Relaxed structures: amorphous SiO2/HfO2 with an oxide layer of 75% Ho and 25% Sc

Each slab has the added oxide between SiO2 below and HfO2 above. Learned potentials melted, quenched and relaxed it. DFT then relaxed only its middle, for up to 12 steps.

A slab (Hf24Ho6O108Sc2Si24), relaxed in r2SCAN:
164
Lattice="10.5 0 0 0 10.5 0 0 0 29" pbc="T T F"
O 5.676 0.878 5.201
O 5.989 3.707 5.333
O 4.788 8.552 5.416
O 7.83 5.786 5.608
O 5.156 6.067 5.963
Si 5.198 10.013 6.02
Si 5.959 2.256 6.083
Si 6.423 5.077 6.109
O -0.001 6.681 6.055
O 2.629 6.923 6.095
Si 4.192 7.309 6.323
O 2.158 2.069 6.477
O 1.403 4.589 6.472
Si 8.938 6.659 6.463
O 8.448 8.192 6.456
O 8.978 0.225 6.691
O 7.445 2.252 6.706
O 3.774 10.405 6.689
Si 1.363 6.176 6.795
O 10.113 2.678 6.999
O 6.44 9.789 7.041
O 4.737 2.256 7.183
Si 1.163 3.161 7.159
Si 8.029 9.513 7.249
Si 3.377 1.341 7.273
Si 8.837 1.728 7.303
O 6.666 4.734 7.703
O 4.245 7.67 7.92
O 8.926 6.031 7.973
O 1.363 6.406 8.423
O 6.693 7.176 8.544
O 1.645 3.34 8.714
Si 7.486 5.762 8.657
O 2.813 1.052 8.77
O 8.643 1.626 8.911
O 8.263 9.516 8.859
Si 5.213 7.354 9.161
Si 8.015 0.381 9.734
Si 2.054 2.105 9.729
O 6.415 0.531 10.002
O 4.863 6.005 10.009
Si 1.607 6.771 9.965
O 5.287 8.645 10.118
O 7.388 5.229 10.176
O 0.821 1.222 10.348
O 1.826 8.246 10.421
Si 5.342 10.098 10.777
O 2.986 2.671 10.9
O 1.578 5.651 11.043
O 3.878 0.04 11.13
O 8.806 0.522 11.13
Si 6.038 5.505 11.114
Si 10.292 0.98 11.561
O 8.702 8.337 11.634
O 6.245 6.85 11.961
O 5.729 4.321 12.114
Ho 2.476 9.387 12.239
O 10.171 2.406 12.309
O 0.248 10.044 12.354
O 6.053 10.021 12.353
Si 3.17 2.41 12.49
Si 9.732 8.779 12.776
O 4.74 1.879 12.917
O 2.209 1.212 13.024
Hf 7.14 8.194 12.977
O 3.374 7.496 13.064
O 2.927 3.791 13.245
Ho 2.087 5.705 13.186
O 0.064 7.353 13.179
Si 5.28 0.442 13.543
O 10.307 4.834 13.63
Si 9.851 3.188 13.684
Ho 6.046 3.472 14.035
O 8.049 6.474 14.026
O 8.788 9.115 14.03
O 8.273 3.216 14.063
Si 9.653 6.296 14.142
O 4.016 10.076 14.058
O 5.966 8.374 14.59
O 6.298 0.973 14.677
O 1.834 9.065 14.708
O 0.038 2.413 14.916
Hf 3.861 8.063 14.899
Ho 2.183 0.71 15.158
O 2.341 6.559 15.415
O 4.513 3.445 15.514
O 10.06 6.641 15.659
O 4.918 6.526 15.908
Sc 8.804 2.715 16.105
Ho 7.012 7.031 16.067
Hf 0.968 7.985 16.319
O 7.397 4.441 16.378
O 4.204 0.844 16.487
Hf 6.145 0.445 16.739
O 0.739 10.147 16.717
O 8.16 0.927 16.781
O 3.01 8.415 17.025
O 1.994 1.884 17.204
Hf 3.968 2.854 17.22
O 6.258 8.918 17.19
Hf 3.509 6.056 17.274
O 2.456 4.351 17.449
O 9.881 3.373 17.505
O 5.966 2.28 17.812
O 9.642 8.399 17.771
Si 1.292 0.599 17.877
O 4.91 4.618 18.046
O 1.504 6.759 18.1
Hf 6.866 4.577 18.247
O 6.922 6.586 18.326
Hf 0.616 4.525 18.363
Ho 8.926 10.366 18.477
O 2.472 10.473 18.818
O 6.674 0.109 18.94
O 9.55 5.651 18.922
O 4.258 7.084 18.882
O 0.215 0.982 19.009
Hf 6.028 8.316 19.086
Hf 2.719 8.454 19.091
Hf 9.664 7.47 19.51
O 4.088 2.295 19.741
Hf 6.012 1.776 19.812
O 7.342 3.33 19.834
O 7.957 8.621 19.924
O 1.076 3.486 19.975
O 0.821 8.558 20.013
O 4.401 9.224 20.021
Sc 2.186 1.712 20.058
O 2.527 0.062 21.619
O 6.027 0.066 21.619
O 9.52 0.067 21.62
O 2.528 5.312 21.618
O 6.026 5.315 21.617
O 9.519 5.316 21.618
O 2.532 2.786 21.81
O 6.032 2.788 21.815
O 9.531 2.79 21.816
O 2.532 8.037 21.811
O 6.032 8.039 21.816
O 9.53 8.041 21.816
Hf 0.781 3.902 22.102
Hf 4.281 3.903 22.102
Hf 7.78 3.906 22.105
Hf 0.782 9.152 22.103
Hf 4.283 9.153 22.104
Hf 7.78 9.156 22.107
Hf 2.532 1.317 23.202
Hf 6.031 1.318 23.205
Hf 9.53 1.32 23.205
Hf 2.532 6.566 23.201
Hf 6.032 6.566 23.204
Hf 9.53 6.569 23.203
O 0.778 0.023 23.572
O 4.282 0.023 23.575
O 7.777 0.027 23.579
O 0.784 2.465 23.629
O 4.279 2.465 23.629
O 7.782 2.468 23.631
O 0.778 5.273 23.57
O 4.281 5.272 23.574
O 7.776 5.276 23.577
O 0.784 7.714 23.628
O 4.281 7.714 23.63
O 7.783 7.717 23.631

A slab (Hf24Ho6O108Sc2Si24), relaxed in r2SCAN:
164
Lattice="10.5 0 0 0 10.5 0 0 0 29" pbc="T T F"
O 1.223 1.496 5.327
O 0.797 4.043 5.32
O 8.543 4.627 5.296
O 10.306 6.548 5.318
O 3.434 2.932 5.611
O 5.775 4.204 5.557
O 0.224 9.252 5.656
Si 10.056 5 5.8
Si 1.808 2.898 5.936
Si 1.114 0.074 6.108
Si 7.151 4.893 6.12
O 2.092 7.518 6.148
O 6.842 6.506 6.152
Si 0.482 7.724 6.2
O 2.669 10.062 6.162
Si 4.738 3.371 6.514
O 4.549 8.046 6.458
Si 3.081 8.616 6.796
Si 5.918 7.465 7.089
O 5.706 2.26 7.284
O 10.038 4.964 7.432
O 0.391 0.531 7.477
O 1.788 3.089 7.574
O 7.397 4.171 7.567
O 6.677 8.809 7.571
O 8.363 1.619 7.662
O 4.088 4.281 7.71
O 0.072 7.45 7.776
Si 7.131 2.637 8.051
Si 9.507 0.617 8.284
Si 2.647 4.184 8.446
O 1.87 5.605 8.435
O 5.611 6.534 8.381
O 2.691 8.867 8.361
O 8.942 9.605 8.389
Si 0.286 5.98 8.456
Si 7.537 9.067 8.917
O 7.024 2.444 9.65
Si 6.485 6.492 9.814
O 7.6 7.752 9.813
O 9.405 1.107 9.867
O 3.056 3.499 9.857
O 10.167 5.722 9.894
Si 1.95 8.727 9.86
O 7.098 10.291 9.931
O 0.333 8.513 9.953
O 7.522 5.3 10.134
Si 7.828 1.226 10.365
O 2.056 10.201 10.613
O 2.564 7.511 10.73
Si 8.959 5.378 10.962
O 5.529 6.734 11.082
Sc 9.489 8.448 11.301
Si 3.344 3.421 11.443
O 9.28 4.001 11.669
O 4.312 4.677 11.876
O 7.745 1.43 11.951
O 3.95 2.04 12.02
O 9.071 6.66 11.966
O 1.968 3.927 12.087
Si 1.582 10.349 12.175
Ho 2.359 6.155 12.31
Si 5.299 5.87 12.463
O 0.594 9.062 12.58
O 5.648 0.061 12.677
O 0.783 1.155 12.679
O 8.275 9.56 12.803
Si 7.224 0.295 13.008
Si 4.235 0.781 13.03
Ho 0.114 3.197 13.025
O 3.028 10.212 12.956
O 6.632 5.415 13.131
O 4.23 6.629 13.479
O 0.88 5.425 13.784
Ho 9.861 9.216 14.374
O 7.333 0.912 14.51
O 4.284 1.255 14.599
O 9.059 3.305 14.665
Ho 7.986 5.441 14.719
O 8.57 7.551 15.033
Si 0.954 6 15.286
O 0.688 7.615 15.307
Ho 4.473 7.137 15.746
O 5.25 9.456 15.67
Si 4.15 0.164 15.809
Hf 8.436 1.83 15.819
O 9.662 0.263 15.935
O 10.038 5.414 15.99
O 2.422 5.682 15.977
O 6.138 5.704 15.962
O 2.658 10.094 16.005
Sc 9.562 7.385 16.693
O 4.432 0.871 17.348
O 7.928 3.509 17.338
O 4.357 3.655 17.649
O 8.138 8.738 17.622
O 7.877 0.915 17.697
O 8.154 6.132 17.74
O 0.645 8.801 17.726
O 0.924 3.627 17.759
O 4.347 6.149 17.764
O 4.141 8.687 17.77
Ho 6.151 9.851 17.816
Hf 6.063 4.832 17.856
O 0.723 6.178 17.949
O 0.84 0.834 17.955
Hf 2.626 4.814 18.008
Hf 2.414 9.912 18.017
Hf 9.683 4.712 18.095
Hf 9.615 10.145 18.128
Hf 4.403 2.125 19.153
Hf 7.788 2.148 19.325
Hf 0.946 2.233 19.328
O 6.151 3.289 19.34
Hf 4.307 7.435 19.344
Hf 7.868 7.389 19.355
Hf 0.795 7.463 19.437
O 6.133 8.438 19.44
O 9.563 3.217 19.465
O 2.7 3.276 19.492
O 2.764 0.739 19.638
O 6.168 5.929 19.634
O 2.499 8.534 19.6
O 9.566 8.545 19.649
O 6.066 0.764 19.671
O 2.637 5.969 19.729
O 9.499 0.732 19.801
O 9.577 5.921 19.828
O 4.355 1.847 21.419
O 7.86 1.847 21.419
O 0.848 1.85 21.424
O 0.858 7.103 21.433
O 4.364 7.102 21.424
O 7.859 7.1 21.428
O 0.855 4.576 21.622
O 4.359 4.574 21.61
O 7.858 4.572 21.619
O 0.853 9.822 21.625
O 4.354 9.822 21.618
O 7.858 9.819 21.62
Hf 2.604 0.439 21.907
Hf 6.107 0.436 21.901
Hf 9.604 0.439 21.908
Hf 2.609 5.692 21.908
Hf 6.108 5.691 21.907
Hf 9.606 5.692 21.914
Hf 0.854 3.104 23.008
Hf 4.356 3.104 23.001
Hf 7.855 3.099 23.005
Hf 0.856 8.355 23.018
Hf 4.357 8.353 23.011
Hf 7.856 8.352 23.015
O 2.604 1.812 23.375
O 6.107 1.808 23.37
O 9.602 1.809 23.381
O 6.103 4.25 23.431
O 2.609 4.252 23.43
O 9.604 4.251 23.438
O 2.615 7.061 23.383
O 6.107 7.058 23.384
O 9.605 7.06 23.39
O 2.606 9.504 23.439
O 6.106 9.502 23.434
O 9.604 9.503 23.442

A slab (Hf24Ho6O108Sc2Si24), relaxed in r2SCAN:
164
Lattice="10.5 0 0 0 10.5 0 0 0 29" pbc="T T F"
O 4.267 8.167 5.297
O 4.216 2.88 5.425
O 5.078 5.465 5.35
O 3.462 0.288 5.54
O 9.48 2.924 5.737
O 1.594 2.156 5.819
O 6.843 3.628 5.789
O 1.657 8.867 5.936
Si 5.203 6.975 5.976
Si 3.259 9.254 6.047
Si 3.172 1.799 6.096
Si 5.261 3.991 6.05
O 6.788 7.422 6.078
O 10.28 0.239 6.172
O 8.656 5.58 6.259
O 9.494 8.159 6.308
Si 0.085 1.847 6.368
Si 8.335 3.964 6.364
Si 8.275 7.118 6.74
Si 0.212 9.227 6.659
O 4.516 6.729 7.415
O 3.715 9.208 7.617
O 3.427 1.845 7.707
O 4.916 3.97 7.662
O 8.313 3.641 7.944
O 0.013 2.103 7.97
O 0.502 9.185 8.277
O 8.092 7.309 8.36
Si 3.869 7.798 8.415
Si 4.4 2.756 8.636
Si 9.313 2.744 8.838
O 2.362 7.375 8.843
O 5.733 1.923 9.03
O 8.387 1.485 9.31
Si 0.996 8.103 9.404
O 5.025 7.851 9.528
O 10.329 7.01 9.636
Si 8.727 7.317 9.841
O 3.568 3.163 9.949
Si 6.96 1.66 10.063
O 9.624 3.655 10.152
O 8.625 8.822 10.54
O 7.973 6.248 10.733
O 6.793 0.301 10.93
O 1.221 8.768 10.883
O 7.177 2.992 11.043
Si 5.071 7.747 11.119
O 3.408 0.848 11.296
O 1.358 2.419 11.27
Si 3.005 2.442 11.294
Si 8.659 3.555 11.462
O 3.882 8.736 11.511
Si 7.576 9.517 11.588
O 5.027 6.256 11.721
O 6.452 8.316 11.758
O 0.172 0.216 12.238
O 9.319 2.274 12.295
Si 3.671 10.105 12.286
Si 0.401 1.795 12.4
Si 0.901 9.293 12.378
Sc 7.021 6.108 12.472
O 3.513 3.203 12.582
O 8.72 4.696 12.6
O 8.16 9.837 13.045
O 2.326 9.712 13.153
O 4.889 10.449 13.25
Ho 4.086 5.07 13.401
O 0.24 8.317 13.482
O 6.167 4.846 13.785
O 0.775 2.293 13.883
O 1.868 5.619 14.19
O 7.125 7.333 14.218
Ho 8.417 1.397 14.326
Ho 10.286 4.621 14.264
O 4.263 7.509 14.275
Sc 9.03 8.377 14.712
Si 5.38 0.202 14.766
O 6.419 1.392 14.817
Si 5.7 7.726 14.97
Ho 2.05 8.292 15.216
O 8.9 3.352 15.403
O 3.541 3.997 15.414
O 9.301 6.243 15.352
O 5.917 9.294 15.435
O 9.056 10.261 15.477
Ho 2.239 1.926 15.568
O 4.069 0.461 15.688
Si 2.321 5.038 15.678
Ho 7.288 4.993 15.659
O 1.45 10.365 15.768
O 1.064 4.05 16.071
O 5.695 6.743 16.286
O 0.096 8.285 16.327
O 2.637 6.419 16.473
Hf 10.361 10.401 16.969
O 0.755 1.791 17.198
O 6.22 4.151 17.349
O 8.186 8.159 17.449
O 3.057 8.642 17.446
O 8.557 5.017 17.576
Hf 9.701 6.819 17.559
O 8.868 1.518 17.703
O 3.257 1.704 17.665
Hf 9.949 3.382 17.692
Hf 4.332 10.325 17.699
Hf 4.352 6.871 17.826
O 5.815 1.156 18.07
O 3.713 4.874 18.077
O 0.486 5.266 18.149
Hf 4.769 3.103 18.205
O 5.428 8.79 18.364
O 0.333 7.685 18.943
O 0.771 10.303 18.886
Hf 1.853 1.527 19.142
Hf 7.489 1.514 19.148
O 5.922 6.454 19.09
Hf 7.217 8.267 19.145
Hf 7.218 4.884 19.151
Hf 1.923 8.615 19.237
O 0.76 3.169 19.323
Hf 2.057 4.872 19.251
O 8.617 3.272 19.574
O 8.453 6.636 19.644
O 3.034 6.809 19.593
O 8.075 10.144 19.641
O 3.309 10.345 19.573
O 3.253 3.134 19.74
O 6.05 3.201 19.684
O 2.064 1.469 21.316
O 7.314 1.466 21.316
O 2.064 4.966 21.317
O 7.311 4.968 21.317
O 2.063 8.468 21.315
O 7.314 8.463 21.315
O 4.591 1.468 21.517
O 9.844 1.464 21.515
O 4.591 4.97 21.516
O 9.841 4.962 21.517
O 4.592 8.468 21.514
O 9.842 8.465 21.513
Hf 3.481 3.219 21.8
Hf 8.73 3.213 21.801
Hf 3.48 6.719 21.801
Hf 8.731 6.714 21.8
Hf 3.481 10.217 21.8
Hf 8.732 10.216 21.8
Hf 0.82 1.463 22.903
Hf 6.066 1.466 22.903
Hf 0.817 4.962 22.903
Hf 6.066 4.968 22.904
Hf 0.816 8.464 22.902
Hf 6.069 8.466 22.902
O 2.115 3.215 23.273
O 4.921 3.22 23.328
O 7.362 3.215 23.272
O 10.174 3.213 23.328
O 2.115 6.718 23.274
O 4.924 6.72 23.327
O 7.365 6.719 23.275
O 10.174 6.714 23.325
O 2.115 10.215 23.273
O 4.923 10.216 23.327
O 7.364 10.219 23.272
O 10.174 10.214 23.327

A slab (Hf24Ho6O108Sc2Si24), relaxed in r2SCAN:
164
Lattice="10.5 0 0 0 10.5 0 0 0 29" pbc="T T F"
O 6.141 0.869 5.233
O 5.346 5.989 5.412
O 4.824 8.987 5.354
O 8.602 1.873 5.52
O 6.362 3.542 5.46
O 3.577 0.885 5.854
Si 7.016 2.098 5.86
Si 4.957 0.007 5.961
O 0.947 1.643 5.994
O 10.083 3.88 5.983
O 9.335 6.486 6.044
Si 5.143 7.518 6.021
O 1.465 5.712 6.088
Si 9.977 2.309 6.329
Si 5.979 4.816 6.39
Si 10.425 5.354 6.54
O 6.708 7.78 6.502
O 1.809 9.721 6.646
Si 2.174 0.802 6.674
Si 7.979 6.825 6.92
O 3.753 7.246 6.884
O 7.331 5.355 7.109
Si 2.366 6.455 7.238
O 6.782 2.084 7.473
O 5.356 10.391 7.559
O 5.014 4.557 7.67
O 1.222 7.476 7.784
O 9.706 1.882 7.875
Si 1.21 9.049 7.993
O 10.347 5.186 8.155
O 8.545 7.534 8.239
Si 6.513 0.741 8.33
O 2.41 1.189 8.27
O 10.334 9.829 8.269
O 7.905 10.429 8.348
O 2.702 5.34 8.365
Si 9.359 0.531 8.71
Si 4.13 4.897 8.986
O 2.02 9.457 9.376
Si 2.331 0.527 9.743
O 5.987 1.343 9.712
Si 10.444 4.822 9.736
Si 8.554 6.995 9.787
O 4.904 6.023 9.855
O 3.763 3.817 10.121
O 7.441 5.854 10.07
O 9.294 0.928 10.278
O 9.584 3.508 10.272
O 9.894 6.235 10.342
O 1.31 4.391 10.437
O 1.228 1.457 10.518
O 3.657 0.537 10.637
O 8.268 8.249 10.765
O 5.846 9.525 10.802
Si 5.25 0.542 10.907
Si 10.264 2.078 10.918
Si 6.074 5.868 10.976
Si 2.666 4.211 11.304
Si 6.898 8.601 11.626
O 6.139 4.561 11.926
O 6.074 7.226 11.853
O 2.766 5.725 11.988
O 5.634 1.214 12.297
O 2.912 3.125 12.416
O 10.145 2.34 12.497
Ho 8.3 4.167 12.77
O 0.695 7.383 12.885
O 7.521 9.273 12.943
Si 1.954 6.447 13.191
Ho 4.915 3.167 13.302
O 8.102 6.264 13.575
Sc 9.379 8.013 13.568
O 7.132 2.857 13.924
Ho 6.785 0.57 14.096
O 3.03 7.289 14.18
O 1.427 5.265 14.262
Ho 0.486 1.35 14.411
O 4.167 4.86 14.55
O 9.56 4.119 14.647
O 10.302 9.486 14.608
O 8.842 1.019 14.788
O 4.92 1.384 14.812
Si 4.178 6.401 15.026
O 5.574 7.153 15.05
O 2.227 10.441 15.134
Si 0.03 5.3 15.179
O 2.054 2.596 15.255
O 9.902 6.787 15.264
Hf 7.437 6.692 15.484
O 7.956 8.639 15.527
Ho 1.395 8.568 15.756
Hf 3.41 1.292 15.991
Ho 8.197 2.838 15.987
Sc 2.622 4.332 16.093
O 7.202 4.812 16.299
Hf 9.006 10.114 16.289
O 3.5 6.242 16.515
O 0.647 4.953 16.647
O 7.288 0.778 16.718
O 10.143 2.081 16.847
O 3.942 3.124 16.898
O 0.319 9.904 17.151
O 7.383 6.838 17.615
O 0.602 7.491 17.606
O 3.695 0.83 17.933
O 3.705 8.334 17.919
O 7.406 2.968 18.064
Hf 7.046 4.859 18.324
O 2.426 4.716 18.408
O 8.599 9.706 18.431
Hf 0.606 5.785 18.596
Hf 3.807 6.431 18.587
Hf 7.173 1.032 18.721
Hf -0.001 2.598 18.719
O 5.114 4.696 18.688
O 9.628 4.426 18.783
Hf 3.796 2.91 18.861
Hf 0.154 8.947 18.941
Hf 7.274 8.238 19.039
O 5.986 9.825 18.998
Hf 3.779 9.774 19.184
O 1.919 2.226 19.389
O 9.059 1.542 19.517
O 5.461 1.893 19.53
O 5.562 7.116 19.523
O 9.21 7.322 19.519
O 1.835 9.815 19.457
O 2.061 6.907 19.574
O 0.285 3.227 21.132
O 3.778 3.229 21.13
O 7.286 3.226 21.129
O 0.284 8.476 21.127
O 3.779 8.479 21.127
O 7.286 8.477 21.125
O 0.288 0.7 21.322
O 3.786 0.704 21.321
O 7.288 0.702 21.323
O 0.289 5.949 21.323
O 3.786 5.952 21.322
O 7.288 5.95 21.317
Hf 2.036 1.821 21.615
Hf 5.538 1.819 21.613
Hf 9.038 1.818 21.615
Hf 2.037 7.07 21.613
Hf 5.539 7.068 21.608
Hf 9.039 7.067 21.61
Hf 0.288 4.483 22.716
Hf 3.787 4.486 22.713
Hf 7.289 4.485 22.71
Hf 0.287 9.732 22.712
Hf 3.786 9.735 22.711
Hf 7.288 9.731 22.71
O 2.038 0.385 23.141
O 5.537 0.383 23.14
O 9.038 0.381 23.142
O 2.036 3.193 23.087
O 5.536 3.194 23.081
O 9.038 3.191 23.085
O 2.039 5.636 23.143
O 5.54 5.634 23.137
O 9.036 5.634 23.139
O 2.034 8.443 23.083
O 5.537 8.442 23.076
O 9.036 8.44 23.079

A slab (Hf24Ho6O108Sc2Si24), relaxed in r2SCAN:
164
Lattice="10.5 0 0 0 10.5 0 0 0 29" pbc="T T F"
O 1.266 4.502 5.171
O 9.204 5.132 5.348
O 0.423 7.21 5.279
O 2.024 1.841 5.496
O 6.231 4.824 5.536
O 7.524 7.031 5.604
O 1.295 9.807 5.564
Si 0.225 5.643 5.735
O 9.134 9.117 5.719
O 6.347 9.361 5.686
O 3.734 3.728 5.88
Si 7.704 5.474 5.942
Si 2.143 3.384 6
Si 0.193 8.676 6.004
O 3.873 10.435 6.088
Si 2.305 0.413 6.23
Si 7.675 8.526 6.166
Si 4.957 4.532 6.564
Si 5.14 9.681 6.761
O 4.251 5.845 7.203
O 0.579 5.734 7.329
O 1.551 3.405 7.542
O 7.866 5.01 7.491
O 4.654 8.32 7.5
O 0.396 8.59 7.596
O 2.048 0.667 7.813
O 5.615 3.677 7.781
O 7.579 8.41 7.792
O 5.914 10.472 7.963
O 7.849 2.363 8.23
Si 7.139 3.821 8.31
Si 4.088 7.032 8.29
Si 1.022 4.642 8.454
O 2.556 7.418 8.64
Si 7.001 9.549 8.786
Si 1.189 8.236 8.944
O 8.244 0.037 9.19
O 10.158 4.15 9.268
Si 1.962 0.587 9.435
O 5.063 6.516 9.474
O 2.082 4.943 9.625
Si 7.921 1.54 9.664
O 0.907 1.764 9.807
O 6.897 4.357 9.82
O 0.226 7.246 9.763
O 1.453 9.596 9.77
O 6.398 9.005 10.188
Si 6.233 5.777 10.341
O 3.254 0.851 10.391
Si 10.441 2.894 10.354
O 7.572 6.655 10.47
O 6.595 1.584 10.579
O 9.035 2.218 10.65
Sc 9.44 6.154 10.591
Si 2.146 4.442 11.184
O 3.228 3.281 11.283
O 0.629 3.81 11.521
O 8.665 8.861 11.569
Si 7.035 8.89 11.701
Si 3.31 1.735 11.793
O 5.518 5.482 11.761
O 2.452 5.666 12.139
Si 6.395 1.353 12.195
O 9.914 6.736 12.42
O 4.795 1.694 12.516
O 6.64 10.263 12.475
O 6.377 7.78 12.704
Si 9.752 8.385 12.695
O 2.194 1.389 12.867
O 0.602 9.177 12.891
Si 5.692 6.357 13.143
O 7.2 2.304 13.2
Si 2.927 5.765 13.713
O 4.188 6.824 13.677
O 8.928 8.342 14.082
O 6.406 5.378 14.173
O 3.456 4.319 14.27
Ho 1.441 0.039 14.355
Ho 5.523 3.321 14.431
O 1.59 6.025 14.574
Ho 9.917 6.026 14.561
O 10.156 3.913 14.987
Sc 8.889 2.385 15.203
O 10.236 0.882 15.41
O 3.256 10.401 15.493
Ho 4.987 9.057 15.647
Ho 1.748 3.848 15.663
O 7.063 2.947 15.765
O 7.1 10.406 15.77
Hf 8.361 8.796 15.941
O 6.816 7.607 16.101
O 4.735 2.088 16.258
O 9.747 7.201 16.268
O 3.958 7.532 16.503
Hf 6.545 1.474 17.003
O 1.655 2.203 17.072
O 8.701 2.058 17.274
O 1.84 4.981 17.42
Hf 3.306 0.924 17.453
O 8.604 4.986 17.538
O 9.151 9.863 17.467
O 5.103 10.29 17.538
O 5.074 5.026 17.554
O 1.601 10.217 17.606
Hf 10.445 0.992 17.68
Hf 6.795 6.184 17.68
O 1.494 7.405 17.885
Hf 3.341 6.479 18
Hf 10.196 6.501 18.201
O 8.285 7.418 18.442
O 5.659 7.425 18.679
O 3.68 2.493 18.796
O 6.683 2.539 18.78
Hf 8.596 3.599 18.983
O 10.321 2.496 19.087
Ho 1.712 3.601 19.137
Hf 5.102 3.843 19.208
Hf 1.621 8.957 19.223
Hf 8.735 9.136 19.321
Hf 5.03 9.156 19.289
O 3.346 7.901 19.466
O 6.907 5.017 19.584
O 10.304 5.035 19.602
O 3.335 10.41 19.556
O 10.379 10.428 19.637
O 3.448 5.079 19.686
O 10.371 7.892 19.652
O 6.9 10.048 19.668
O 1.631 3.926 21.338
O 5.135 3.918 21.341
O 8.631 3.921 21.338
O 1.626 9.172 21.338
O 5.132 9.169 21.343
O 8.622 9.172 21.341
O 1.631 1.197 21.54
O 5.132 1.193 21.547
O 8.629 1.197 21.542
O 1.629 6.449 21.524
O 5.128 6.443 21.532
O 8.626 6.446 21.528
Hf 3.379 0.082 21.834
Hf 6.88 0.08 21.835
Hf 10.378 0.082 21.827
Hf 3.377 5.329 21.822
Hf 6.878 5.327 21.822
Hf 10.378 5.332 21.816
Hf 1.631 2.668 22.924
Hf 5.133 2.665 22.928
Hf 8.633 2.668 22.926
Hf 1.627 7.913 22.917
Hf 5.129 7.91 22.922
Hf 8.627 7.911 22.92
O 3.378 3.956 23.294
O 6.883 3.955 23.296
O 10.38 3.957 23.289
O 3.376 6.761 23.348
O 6.878 6.759 23.348
O 10.379 6.761 23.344
O 3.374 9.2 23.296
O 6.877 9.199 23.302
O 10.374 9.202 23.292
O 3.38 1.516 23.36
O 6.882 1.514 23.363
O 10.382 1.516 23.355

A slab (Hf24Ho6O108Sc2Si24), relaxed in r2SCAN:
164
Lattice="10.5 0 0 0 10.5 0 0 0 29" pbc="T T F"
O 4.432 2.27 5.211
O 1.666 3.479 5.328
O 6.175 0.134 5.496
O 7.003 2.709 5.629
O 9.395 3.806 5.555
Si 5.783 1.675 5.938
Si 3.135 2.977 5.944
O 8.606 9.774 5.88
O 7.207 5.324 6.171
O 6.801 7.912 6.153
O 0.163 8.031 6.203
Si 0.353 3.848 6.279
Si 7.929 3.869 6.282
Si 7.053 9.508 6.323
O 0.58 0.2 6.436
O 3.737 4.37 6.509
Si 10.016 9.482 6.619
O 2.503 6.864 6.656
O 2.725 1.775 6.949
O 0.433 5.36 6.896
Si 6.63 6.561 7.058
Si 0.928 6.899 7.109
Si 3.577 5.791 7.255
O 5.041 6.431 7.347
Si 1.262 1.297 7.439
O 0.365 2.667 7.426
O 5.627 1.62 7.573
O 8.175 3.65 7.868
O 6.676 9.743 7.895
O 9.646 9.429 8.188
O 7.392 6.573 8.503
Si 6.426 0.661 8.63
O 2.892 5.455 8.686
O 0.65 7.372 8.664
O 1.536 0.612 8.868
O 7.923 1.244 8.893
Si 8.1 2.813 9.242
Si 10.234 8.482 9.417
O 5.507 0.488 9.969
O 6.742 3.144 10.02
Si 7.622 6.82 10.05
Si 3.578 5.722 10.137
O 9.366 3.031 10.234
O 8.977 7.701 10.226
Si 1.881 1.197 10.333
O 4.985 4.942 10.296
O 2.465 2.709 10.519
O 3.971 7.261 10.468
O 0.514 9.162 10.602
O 7.61 5.413 10.816
O 2.958 0.138 10.901
O 6.596 7.741 10.93
Si 6.336 4.356 11.008
Si 4.569 0.181 11.249
O 0.515 1.239 11.213
O 2.426 5.278 11.156
Si 10.118 2.543 11.567
Si 5.067 7.666 11.622
Si 2.258 3.796 11.769
O 4.802 9.224 11.85
O 0.617 3.714 12.133
O 6.187 3.938 12.496
Sc 8.343 8.373 12.488
O 4.674 1.093 12.57
Ho 1.294 9.178 12.579
O 8.101 10.31 12.802
O 9.244 2.228 12.897
O 5.038 6.9 12.996
O 3.073 3.623 13.083
O 10.135 7.969 13.148
Si 9.129 0.716 13.616
O 0.136 0.115 13.675
Si 4.095 0.443 14.013
O 2.638 10.261 13.967
O 7.788 7.542 14.109
Ho 5.011 3.874 14.224
Ho 0.196 3.997 14.519
O 0.965 6.059 14.48
O 5.207 9.952 14.645
O 4.17 1.803 14.922
Sc 9.587 7.159 14.966
Ho 5.701 7.621 15.062
O 8.865 0.885 15.197
O 8.944 5.089 15.177
O 1.195 2.221 15.342
O 6.752 2.896 15.386
O 6.036 5.464 15.523
Hf 0.684 0.325 15.742
Ho 6.69 0.723 15.726
O 3.503 7.581 15.746
O 3.322 4.356 15.762
Hf 2.275 6.049 15.921
O 0.184 8.77 16.012
Hf 7.471 4.42 16.322
O 7.025 8.985 16.276
Hf 3.037 2.479 16.512
O 0.716 4.641 16.617
O 2.458 0.427 16.953
O 4.798 2.206 17.429
O 8.993 7.113 17.514
O 10.361 0.4 17.629
O 9.201 3.054 17.58
O 1.669 7.05 17.633
O 5.348 7.404 17.69
Ho 3.361 8.69 17.718
O 7.059 0.582 17.834
Si 0.183 3.692 17.828
O 1.533 2.756 18.01
Hf 10.373 8.68 18.06
Hf 6.835 8.911 18.169
O 7.063 5.049 18.363
O 5.036 9.831 18.648
O 3.565 4.975 18.721
O 1.586 9.431 18.913
Hf 8.74 1.118 18.981
O 8.705 9.538 18.951
Hf 1.639 0.933 19.104
Hf 5.33 1.276 19.056
O 0.056 4.772 19.083
Hf 5.257 6.039 19.084
Hf 8.752 6.059 19.169
Hf 1.922 5.944 19.281
O 3.429 1.733 19.686
O 7.074 2.122 19.737
O 3.495 7.316 19.675
O 7.07 7.302 19.676
O 10.458 7.289 19.688
O 10.465 1.875 19.763
O 1.754 0.82 21.325
O 5.256 0.824 21.325
O 8.762 0.82 21.325
O 1.753 6.07 21.326
O 5.252 6.073 21.324
O 8.762 6.071 21.325
O 1.754 3.348 21.521
O 8.751 3.349 21.523
O 5.25 3.351 21.518
O 1.75 8.598 21.524
O 5.25 8.6 21.521
O 8.748 8.598 21.523
Hf 0.002 2.235 21.808
Hf 3.502 2.237 21.808
Hf 7 2.239 21.809
Hf 0 7.485 21.811
Hf 3.499 7.488 21.81
Hf 6.998 7.487 21.811
Hf 1.753 4.822 22.91
Hf 5.251 4.823 22.908
Hf 8.754 4.822 22.91
Hf 1.751 10.073 22.91
Hf 5.251 10.073 22.91
Hf 8.751 10.072 22.91
O 0.003 0.866 23.283
O 3.501 0.868 23.281
O 7.003 0.867 23.279
O 0.003 3.676 23.332
O 3.503 3.676 23.334
O 6.999 3.677 23.334
O 0.004 6.117 23.285
O 3.501 6.118 23.283
O 7.002 6.116 23.28
O 3.502 8.928 23.335
O 6.997 8.926 23.338
O 10.499 8.925 23.335
